Relaxed surfaces of Nb3GaSi (Pmc21)

Miller indices refer to the conventional cell with roughly a = 3.5 Å, b = 6.8 Å, c = 6.8 Å. A slab's termination, or an adsorbate's site, needn't be the most stable one. Unless it was free, the lattice is the bulk crystal's, which may come from another functional.

A (001) slab (4 Ga, 12 Nb and 4 Si atoms), relaxed in RPBE with the first 10 atoms held:
20
Lattice="3.5349 0 0 0 6.9132 0 0 0 27.629" pbc="T T F"
Si 0 2.614 10.821
Nb 1.767 0.627 11.187
Nb 1.767 3.94 12.199
Ga 0 6.071 12.516
Nb 0 1.763 13.378
Si 0 4.299 14.251
Nb 1.767 6.286 14.618
Nb 1.767 2.973 15.63
Ga 0 0.842 15.947
Nb 0 5.15 16.808
Si 0 4.297 7.426
Nb 1.767 6.071 7.945
Ga 0 0.903 8.91
Nb 1.767 3.019 8.879
Nb 0 5.183 9.987
Si 0 2.642 17.598
Nb 1.767 0.682 18.204
Nb 1.767 3.982 18.866
Ga 0 5.985 19.686
Nb 0 1.924 20.01

A (001) slab with CO added as an adsorbate (1 C, 8 Ga, 24 Nb, 1 O and 8 Si atoms), relaxed in RPBE with the first 30 atoms held:
42
Lattice="-7.0698 0 0 -3.5349 -6.9132 0 0 0 27.629" pbc="T T F"
Si -7.07 -2.616 6.176
Si -3.535 -2.616 6.176
Nb -5.302 -0.842 6.695
Nb -1.767 -0.842 6.695
Nb -8.837 -3.894 7.629
Nb -5.302 -3.894 7.629
Ga -7.07 -6.011 7.66
Ga -3.535 -6.011 7.66
Nb -7.07 -1.73 8.737
Nb -3.535 -1.73 8.737
Si -7.07 -4.299 9.571
Si -3.535 -4.299 9.571
Nb -8.837 -6.286 9.937
Nb -5.302 -6.286 9.937
Nb -5.302 -2.973 10.949
Nb -1.767 -2.973 10.949
Ga -7.07 -0.842 11.266
Ga -3.535 -0.842 11.266
Nb -7.07 -5.15 12.128
Nb -3.535 -5.15 12.128
Si -7.07 -2.614 13.001
Si -3.535 -2.614 13.001
Nb -5.302 -0.627 13.368
Nb -1.767 -0.627 13.368
Nb -8.837 -3.94 14.38
Nb -5.302 -3.94 14.38
Ga -7.07 -6.071 14.697
Ga -3.535 -6.071 14.697
Nb -7.07 -1.763 15.558
Nb -3.535 -1.763 15.558
Si -7.07 -4.298 16.407
Si -3.535 -4.298 16.407
Nb -5.302 -6.355 16.848
Nb -8.837 -6.296 16.835
Nb -5.302 -2.958 17.632
Nb -1.768 -2.945 17.745
Ga -7.022 -0.906 18.381
Ga -3.583 -0.905 18.381
Nb -7.122 -5.066 18.853
Nb -3.484 -5.067 18.853
C -8.838 -3.888 19.557
O -8.838 -4.956 20.355

A (001) slab with CO added as an adsorbate (1 C, 8 Ga, 24 Nb, 1 O and 8 Si atoms), relaxed in RPBE with the first 30 atoms held:
42
Lattice="-7.0698 0 0 -3.5349 -6.9132 0 0 0 27.629" pbc="T T F"
Si -7.07 -2.616 6.176
Si -3.535 -2.616 6.176
Nb -5.302 -0.842 6.695
Nb -1.767 -0.842 6.695
Nb -8.837 -3.894 7.629
Nb -5.302 -3.894 7.629
Ga -7.07 -6.011 7.66
Ga -3.535 -6.011 7.66
Nb -7.07 -1.73 8.737
Nb -3.535 -1.73 8.737
Si -7.07 -4.299 9.571
Si -3.535 -4.299 9.571
Nb -8.837 -6.286 9.937
Nb -5.302 -6.286 9.937
Nb -5.302 -2.973 10.949
Nb -1.767 -2.973 10.949
Ga -7.07 -0.842 11.266
Ga -3.535 -0.842 11.266
Nb -7.07 -5.15 12.128
Nb -3.535 -5.15 12.128
Si -7.07 -2.614 13.001
Si -3.535 -2.614 13.001
Nb -5.302 -0.627 13.368
Nb -1.767 -0.627 13.368
Nb -8.837 -3.94 14.38
Nb -5.302 -3.94 14.38
Ga -7.07 -6.071 14.697
Ga -3.535 -6.071 14.697
Nb -7.07 -1.763 15.558
Nb -3.535 -1.763 15.558
Si -7.099 -4.317 16.414
Si -3.505 -4.311 16.412
Nb -8.829 -6.343 16.789
Nb -5.305 -6.274 16.868
Nb -5.316 -2.892 17.607
Nb -1.761 -2.899 17.633
Ga -7.056 -0.868 18.369
Ga -3.564 -0.906 18.358
Nb -6.823 -5.079 18.902
Nb -3.855 -4.922 18.912
C -5.273 -4.467 20.299
O -6.358 -4.416 20.933
